Relaxed structures from a DFT study of the intrinsic stacking fault on (111) in a random fcc Ir0.667Ru0.333 alloy

They can include metastable forms and reference structures, such as a clean host or a free molecule. Learned potentials proposed many of the starting structures, and made any amorphous part.

The alloy (Ir48Ru24), relaxed in r2SCAN:
72
Lattice="8.1119 -4.6834 0 0 9.3668 0 1.352 0.7806 13.2125" pbc="T T T"
Ru 5.422 -1.576 1.111
Ru 8.109 -1.552 1.112
Ir 1.346 0.787 1.105
Ir 4.056 0.788 1.128
Ir 6.758 0.781 1.101
Ir 2.712 3.145 1.128
Ru 5.394 3.135 1.101
Ir 8.093 3.121 1.083
Ir 1.368 5.455 1.114
Ru 4.048 5.453 1.104
Ir 6.748 5.463 1.108
Ir 2.714 7.779 1.112
Ir 8.127 -3.115 3.321
Ir 4.049 -0.781 3.323
Ir 6.775 -0.798 3.312
Ru 2.713 1.575 3.345
Ir 5.386 1.581 3.316
Ir 8.125 1.552 3.326
Ru 1.375 3.899 3.315
Ru 4.033 3.904 3.311
Ir 6.743 3.906 3.321
Ru 2.711 6.227 3.306
Ir 5.391 6.241 3.32
Ir 1.361 8.597 3.33
Ru 6.767 -2.356 5.533
Ru 2.696 0.027 5.534
Ir 5.389 0.005 5.537
Ir 8.112 -0.014 5.523
Ir 1.359 2.325 5.527
Ru 4.032 2.328 5.53
Ir 6.756 2.348 5.526
Ir 2.71 4.669 5.516
Ir 5.418 4.679 5.532
Ru 8.115 4.694 5.546
Ir 1.362 7.041 5.523
Ir 4.058 7.028 5.521
Ir 5.412 -1.577 7.739
Ir 8.116 -1.588 7.726
Ru 1.36 0.78 7.723
Ru 4.02 0.802 7.722
Ir 6.744 0.786 7.732
Ru 2.721 3.102 7.75
Ir 8.107 3.161 7.738
Ir 1.372 5.459 7.744
Ir 2.712 7.823 7.736
Ir 5.394 3.135 7.75
Ir 4.07 5.453 7.768
Ru 6.773 5.463 7.752
Ir 8.106 -3.132 9.924
Ir 4.05 -0.791 9.935
Ir 6.756 -0.787 9.922
Ir 2.706 1.568 9.913
Ir 5.407 1.576 9.921
Ir 8.122 1.57 9.937
Ir 1.369 3.91 9.925
Ru 4.064 3.914 9.938
Ru 6.759 3.911 9.941
Ru 5.403 6.232 9.944
Ir 1.35 8.585 9.946
Ru 2.717 6.243 9.956
Ir 5.393 -1.574 12.137
Ru 1.348 0.766 12.123
Ir 4.045 0.775 12.133
Ir 6.764 0.783 12.142
Ir 2.703 3.125 12.129
Ir 5.411 3.136 12.121
Ru 8.114 3.129 12.125
Ir 1.362 5.473 12.134
Ru 4.053 5.468 12.105
Ir 6.755 5.454 12.12
Ru 2.7 7.802 12.117
Ir 8.113 -1.571 12.151

The alloy (Ir48Ru24), relaxed in r2SCAN:
72
Lattice="8.1119 -4.6834 0 0 9.3668 0 -1.352 0.7806 13.2133" pbc="T T T"
Ru 5.411 -3.114 1.119
Ir 1.366 -0.778 1.146
Ru 4.065 -0.782 1.139
Ru 6.749 -0.786 1.12
Ir -0.012 1.566 1.137
Ir 2.714 1.55 1.124
Ru 5.405 1.551 1.128
Ir 1.348 3.901 1.147
Ir 4.063 3.898 1.116
Ir 6.748 3.902 1.132
Ir -0.006 6.24 1.149
Ir 2.723 6.253 1.157
Ru 4.055 -2.318 3.318
Ir 6.744 -2.339 3.326
Ir 0.024 0.013 3.348
Ru 2.704 -0.018 3.314
Ir 5.39 -0.019 3.305
Ru 1.356 2.323 3.337
Ir 4.052 2.327 3.326
Ir 6.755 2.342 3.34
Ir 0.003 4.675 3.32
Ir 2.703 4.692 3.335
Ir 5.407 4.701 3.333
Ru 1.377 7.039 3.327
Ru 5.403 -1.578 5.55
Ir 2.715 -1.544 5.522
Ru 1.34 0.792 5.537
Ir 4.057 0.773 5.542
Ir 6.749 0.784 5.546
Ir -0.008 3.096 5.54
Ir 2.704 3.109 5.534
Ru 5.414 3.121 5.546
Ir 1.356 5.472 5.533
Ir 4.084 5.466 5.545
Ir 0.001 7.83 5.533
Ru 6.757 -3.893 5.553
Ru 5.42 -3.106 7.74
Ir 1.357 -0.765 7.748
Ru 4.079 -0.779 7.735
Ir 2.705 1.548 7.748
Ru -0.016 1.554 7.739
Ru 5.407 1.557 7.735
Ir 6.747 3.918 7.728
Ir 2.722 6.251 7.75
Ir 6.744 -0.797 7.76
Ir 1.344 3.887 7.766
Ir 4.066 3.9 7.757
Ir -0.01 6.239 7.753
Ir 5.415 -0.021 9.947
Ir 6.753 2.326 9.945
Ir 4.071 -2.346 9.961
Ru 6.769 -2.336 9.96
Ir 0.008 0.039 9.955
Ir 2.698 0.013 9.959
Ru 1.346 2.36 9.981
Ir 4.036 2.358 9.96
Ru 0.016 4.65 9.962
Ru 2.689 4.669 9.981
Ir 5.394 4.708 9.954
Ir 1.354 7.004 9.953
Ir 6.751 -3.892 12.136
Ir 6.752 0.769 12.147
Ir -0.001 3.117 12.13
Ir 1.36 5.455 12.124
Ir 2.714 -1.557 12.17
Ru 5.399 -1.566 12.172
Ru 1.357 0.789 12.157
Ir 4.046 0.78 12.174
Ru 2.702 3.121 12.152
Ir 5.389 3.127 12.155
Ru 4.053 5.467 12.156
Ir 0.004 7.812 12.151

The alloy (Ir48Ru24), relaxed in r2SCAN:
72
Lattice="8.1119 -4.6834 0 0 9.3668 0 0 -1.5611 13.2131" pbc="T T T"
Ru 6.758 -3.894 1.138
Ir 2.715 -1.564 1.148
Ru 5.416 -1.57 1.145
Ru 8.098 -1.567 1.136
Ir 1.346 0.781 1.13
Ir 4.062 0.772 1.129
Ru 6.757 0.769 1.14
Ir 2.701 3.121 1.128
Ir 5.409 3.125 1.128
Ir 8.105 3.122 1.136
Ir 1.341 5.452 1.141
Ir 4.067 5.469 1.158
Ir 8.107 -4.678 3.342
Ru 4.057 -2.341 3.325
Ir 6.748 -2.347 3.312
Ru 2.707 -0.008 3.345
Ir 5.403 -0.005 3.324
Ir 1.357 2.342 3.323
Ir 4.053 2.349 3.337
Ir 6.757 2.352 3.343
Ir 0.001 4.686 3.334
Ru 2.711 4.691 3.332
Ru 5.407 4.696 3.331
Ir 1.365 7.033 3.354
Ru 6.748 -3.919 5.529
Ru 2.699 -1.554 5.51
Ir 5.411 -1.573 5.533
Ir 8.093 -1.557 5.538
Ir 1.342 0.747 5.53
Ir 4.055 0.765 5.52
Ru 6.767 0.781 5.535
Ir 2.706 3.136 5.524
Ir 5.436 3.133 5.529
Ru 8.111 3.134 5.541
Ir 1.354 5.492 5.52
Ir 4.07 5.486 5.507
Ru 5.429 -3.121 7.726
Ru 1.331 -0.775 7.738
Ir 4.054 -0.788 7.735
Ru 6.759 -0.788 7.73
Ir 5.419 1.558 7.744
Ir 8.098 1.575 7.719
Ir 1.342 3.895 7.742
Ir 4.075 3.906 7.74
Ru 6.77 3.918 7.73
Ir 2.705 6.26 7.737
Ir 8.098 -3.139 7.752
Ir 2.697 1.547 7.758
Ir 6.769 -2.357 9.94
Ir 4.049 -2.334 9.947
Ru 0.014 0 9.938
Ir 5.397 0.015 9.949
Ir 8.111 -0.012 9.94
Ru 1.365 2.318 9.946
Ir 6.752 2.365 9.947
Ir 2.701 4.664 9.945
Ir 5.418 4.679 9.946
Ir 1.361 7.054 9.946
Ru 2.699 0.011 9.953
Ru 4.04 2.329 9.956
Ir 1.349 0.772 12.137
Ru 4.046 0.787 12.147
Ir 2.723 3.1 12.129
Ru 6.753 -3.92 12.192
Ir 5.406 -1.569 12.171
Ir 8.1 -1.59 12.169
Ru 2.713 -1.538 12.15
Ir 6.741 0.781 12.161
Ru 5.412 3.127 12.17
Ir 8.098 3.144 12.15
Ir 1.361 5.472 12.157
Ir 4.081 5.465 12.166

The alloy (Ir48Ru24), relaxed in r2SCAN:
72
Lattice="8.1119 -4.6834 0 0 9.3668 0 1.352 0.7806 13.2132" pbc="T T T"
Ru 8.078 -1.564 1.143
Ir 1.35 0.789 1.144
Ir 4.062 0.766 1.146
Ru 6.754 0.756 1.146
Ir 2.702 3.113 1.138
Ir 5.41 3.128 1.122
Ir 8.103 3.125 1.138
Ir 1.343 5.457 1.148
Ru 6.756 5.503 1.141
Ru 5.433 -1.57 1.158
Ir 4.085 5.483 1.152
Ir 2.729 7.809 1.153
Ir 8.113 -3.118 3.344
Ru 4.058 -0.782 3.345
Ir 6.752 -0.789 3.316
Ir 5.401 1.551 3.337
Ir 8.118 1.563 3.331
Ir 1.356 3.898 3.341
Ir 4.056 3.91 3.325
Ir 6.762 3.912 3.338
Ru 2.716 6.255 3.34
Ru 5.409 6.254 3.321
Ir 1.367 8.594 3.348
Ru 2.706 1.555 3.357
Ir 5.407 -1.554 5.519
Ru 8.109 -1.571 5.545
Ru 1.351 0.786 5.536
Ru 4.047 0.778 5.517
Ir 6.76 0.778 5.548
Ir 2.693 3.103 5.536
Ir 5.407 3.115 5.539
Ru 8.113 3.124 5.541
Ir 1.344 5.464 5.538
Ir 4.053 5.466 5.521
Ir 6.773 5.468 5.535
Ir 2.7 7.82 5.515
Ru 8.131 -3.105 7.712
Ir 4.055 -0.762 7.723
Ru 6.782 -0.782 7.703
Ru 2.681 1.555 7.71
Ir 5.401 1.551 7.731
Ru 8.109 1.557 7.709
Ir 1.332 3.877 7.738
Ir 6.77 3.902 7.732
Ir 2.688 6.236 7.743
Ir 5.427 6.252 7.732
Ir 1.339 8.602 7.701
Ir 4.046 3.886 7.754
Ir 6.77 -2.346 9.938
Ir 2.711 0.031 9.935
Ir 5.399 0.008 9.938
Ir 8.119 -0.016 9.929
Ru 1.36 2.349 9.928
Ru 4.05 2.355 9.947
Ir 6.746 2.354 9.938
Ru 2.719 4.66 9.938
Ir 8.103 4.704 9.937
Ir 1.351 7.011 9.931
Ir 4.057 7.002 9.937
Ru 5.393 4.673 9.952
Ir 1.344 0.796 12.136
Ru 4.062 0.803 12.137
Ir 2.705 3.114 12.135
Ru 5.399 3.131 12.131
Ir 4.068 5.446 12.122
Ru 6.765 5.464 12.147
Ir 5.426 -1.56 12.158
Ru 8.114 -1.58 12.161
Ir 6.755 0.779 12.152
Ir 8.095 3.125 12.153
Ir 1.341 5.441 12.154
Ir 2.709 7.815 12.151

The alloy (Ir48Ru24), relaxed in r2SCAN:
72
Lattice="8.1119 -4.6834 0 0 9.3668 0 -1.352 0.7806 13.213" pbc="T T T"
Ru 6.76 -3.872 1.122
Ir 2.725 -1.563 1.143
Ru 5.436 -1.571 1.129
Ir 1.348 0.788 1.131
Ir 4.06 0.769 1.134
Ru 6.753 0.765 1.13
Ru -0.028 3.122 1.126
Ir 2.7 3.116 1.125
Ir 5.408 3.127 1.118
Ir 1.341 5.455 1.136
Ir 4.08 5.478 1.139
Ir -0.014 7.807 1.133
Ru 5.407 -3.104 3.338
Ir 6.737 -0.803 3.322
Ir 5.398 1.546 3.342
Ir -0.018 1.56 3.349
Ir 1.353 3.895 3.333
Ir 4.051 3.914 3.331
Ir -0.007 6.244 3.335
Ir 1.373 -0.769 3.355
Ru 4.047 -0.793 3.355
Ru 2.708 1.537 3.354
Ir 6.759 3.921 3.355
Ru 2.723 6.261 3.352
Ir 4.065 -2.331 5.532
Ru -0.004 0.005 5.549
Ru 2.701 0 5.528
Ir 5.402 -0.001 5.546
Ir 1.341 2.327 5.541
Ir 4.055 2.334 5.532
Ru 6.756 2.344 5.542
Ir -0.009 4.685 5.528
Ir 2.707 4.69 5.525
Ir 5.422 4.689 5.533
Ir 1.348 7.041 5.521
Ru 6.762 -2.347 5.554
Ru 5.417 -3.119 7.726
Ir 1.357 -0.769 7.723
Ru 4.065 -0.777 7.71
Ir 6.756 -0.793 7.74
Ru -0.007 1.559 7.718
Ir 2.708 1.554 7.735
Ru 5.408 1.555 7.719
Ir 6.762 3.908 7.713
Ir -0.005 6.243 7.736
Ir 2.719 6.251 7.739
Ir 1.348 3.894 7.759
Ir 4.065 3.901 7.751
Ir 4.076 -2.344 9.919
Ru 6.773 -2.337 9.904
Ir 0.008 0.035 9.927
Ir 2.699 0.008 9.927
Ir 5.418 -0.016 9.915
Ir 6.758 2.327 9.92
Ru 1.34 2.354 9.925
Ir 4.042 2.355 9.93
Ru 0.014 4.652 9.921
Ru 2.69 4.667 9.939
Ir 5.401 4.712 9.927
Ir 1.354 7.003 9.931
Ir 6.75 -3.884 12.126
Ir 2.718 -1.557 12.145
Ru 1.356 0.8 12.131
Ir 4.048 0.777 12.139
Ir 6.749 0.758 12.144
Ir 0 3.118 12.121
Ru 2.698 3.13 12.126
Ir 5.391 3.121 12.146
Ir 1.367 5.449 12.117
Ru 4.063 5.465 12.135
Ir 0.006 7.815 12.139
Ru 5.401 -1.578 12.162

The alloy (Ir48Ru24), relaxed in r2SCAN:
72
Lattice="8.1119 -4.6834 0 0 9.3668 0 0 -1.5611 13.213" pbc="T T T"
Ru 6.761 -3.874 1.119
Ir 2.721 -1.562 1.132
Ru 5.428 -1.568 1.128
Ru 8.078 -1.56 1.117
Ir 1.346 0.787 1.121
Ir 4.06 0.767 1.119
Ru 6.753 0.761 1.122
Ir 2.702 3.115 1.117
Ir 5.414 3.126 1.11
Ir 8.101 3.122 1.12
Ir 1.341 5.457 1.128
Ir 4.083 5.479 1.129
Ru 5.402 -3.107 3.327
Ir 8.101 -3.12 3.332
Ir 1.374 -0.77 3.339
Ru 4.052 -0.795 3.325
Ir 6.745 -0.794 3.315
Ru 2.708 1.547 3.339
Ir 5.4 1.55 3.332
Ir 8.109 1.563 3.333
Ir 1.358 3.896 3.322
Ir 4.049 3.91 3.324
Ir 6.755 3.92 3.338
Ru 2.718 6.254 3.332
Ir 4.072 -2.323 5.522
Ru 2.693 0.006 5.537
Ir 8.092 0.002 5.546
Ir 1.341 2.302 5.542
Ir 4.052 2.322 5.529
Ir 2.708 4.692 5.522
Ir 5.443 4.691 5.544
Ir 1.35 7.054 5.529
Ru 8.107 -4.674 5.568
Ru 6.76 -2.362 5.563
Ir 5.407 -0.012 5.551
Ru 6.763 2.342 5.554
Ru 6.767 -3.898 7.731
Ir 2.705 -1.552 7.732
Ru 5.415 -1.563 7.731
Ir 8.103 -1.575 7.737
Ir 4.054 0.772 7.742
Ru 6.758 0.776 7.726
Ir 2.701 3.103 7.746
Ir 5.415 3.116 7.737
Ir 8.106 3.136 7.726
Ir 1.345 5.462 7.721
Ir 4.068 5.466 7.726
Ru 1.348 0.777 7.756
Ir 4.053 -2.333 9.93
Ir 6.77 -2.348 9.921
Ru 0.006 0.011 9.912
Ru 2.701 0.008 9.927
Ir 5.399 0.009 9.923
Ir 8.11 -0.002 9.93
Ru 1.355 2.327 9.919
Ru 4.05 2.337 9.943
Ir 6.755 2.354 9.934
Ir 2.703 4.669 9.937
Ir 5.416 4.683 9.939
Ir 1.355 7.046 9.941
Ru 6.763 -3.92 12.137
Ir 5.402 -1.562 12.138
Ir 8.101 -1.59 12.135
Ru 2.713 -1.53 12.113
Ir 1.355 0.776 12.099
Ru 4.044 0.792 12.094
Ir 6.737 0.784 12.142
Ir 2.72 3.097 12.105
Ru 5.413 3.122 12.117
Ir 8.099 3.151 12.119
Ir 1.358 5.475 12.13
Ir 4.08 5.467 12.141

The alloy (Ir48Ru24), relaxed in r2SCAN:
72
Lattice="8.1119 -4.6834 0 0 9.3668 0 1.352 0.7806 13.2132" pbc="T T T"
Ru 5.436 -1.571 1.107
Ru 8.074 -1.569 1.094
Ir 1.344 0.791 1.11
Ir 4.058 0.769 1.106
Ru 6.749 0.755 1.108
Ir 2.701 3.111 1.11
Ir 5.41 3.127 1.095
Ir 8.096 3.125 1.113
Ir 1.343 5.453 1.123
Ir 4.088 5.48 1.117
Ru 6.754 5.497 1.089
Ir 2.726 7.809 1.126
Ir 8.101 -3.117 3.324
Ru 4.046 -0.795 3.326
Ir 6.744 -0.796 3.302
Ru 2.705 1.547 3.326
Ir 5.401 1.549 3.322
Ir 8.109 1.561 3.322
Ir 1.358 3.898 3.313
Ir 4.053 3.911 3.315
Ir 6.761 3.917 3.329
Ru 2.72 6.253 3.327
Ru 5.406 6.26 3.314
Ir 1.372 8.596 3.327
Ru 6.755 -2.358 5.539
Ru 2.7 0.005 5.52
Ir 5.411 -0.009 5.534
Ir 8.098 0.004 5.536
Ir 1.341 2.313 5.532
Ir 4.055 2.328 5.524
Ru 6.765 2.343 5.532
Ir 2.707 4.694 5.521
Ir 5.432 4.691 5.532
Ru 8.107 4.689 5.542
Ir 1.352 7.05 5.52
Ir 4.069 7.043 5.513
Ru 5.437 -1.559 7.735
Ru 1.335 0.786 7.749
Ir 4.05 0.774 7.734
Ru 6.76 0.777 7.733
Ir 5.417 3.121 7.742
Ir 8.098 3.144 7.719
Ir 1.341 5.452 7.74
Ir 4.077 5.463 7.743
Ru 6.779 5.485 7.733
Ir 2.709 7.825 7.726
Ir 8.099 -1.583 7.757
Ir 2.695 3.104 7.769
Ru 8.119 -3.118 9.945
Ir 4.057 -0.768 9.93
Ir 6.772 -0.79 9.928
Ru 2.699 1.571 9.941
Ir 5.4 1.571 9.943
Ir 8.115 1.552 9.918
Ru 1.355 3.889 9.945
Ru 4.052 3.898 9.945
Ir 6.757 3.91 9.939
Ir 2.708 6.233 9.926
Ir 5.418 6.24 9.926
Ir 1.353 8.607 9.919
Ir 5.417 -1.563 12.146
Ru 8.108 -1.572 12.127
Ir 1.346 0.792 12.113
Ru 4.055 0.791 12.121
Ir 6.752 0.776 12.142
Ir 2.702 3.115 12.112
Ru 5.401 3.125 12.116
Ir 8.098 3.125 12.145
Ir 1.34 5.447 12.141
Ir 4.063 5.453 12.125
Ru 6.763 5.468 12.118
Ir 2.706 7.809 12.138
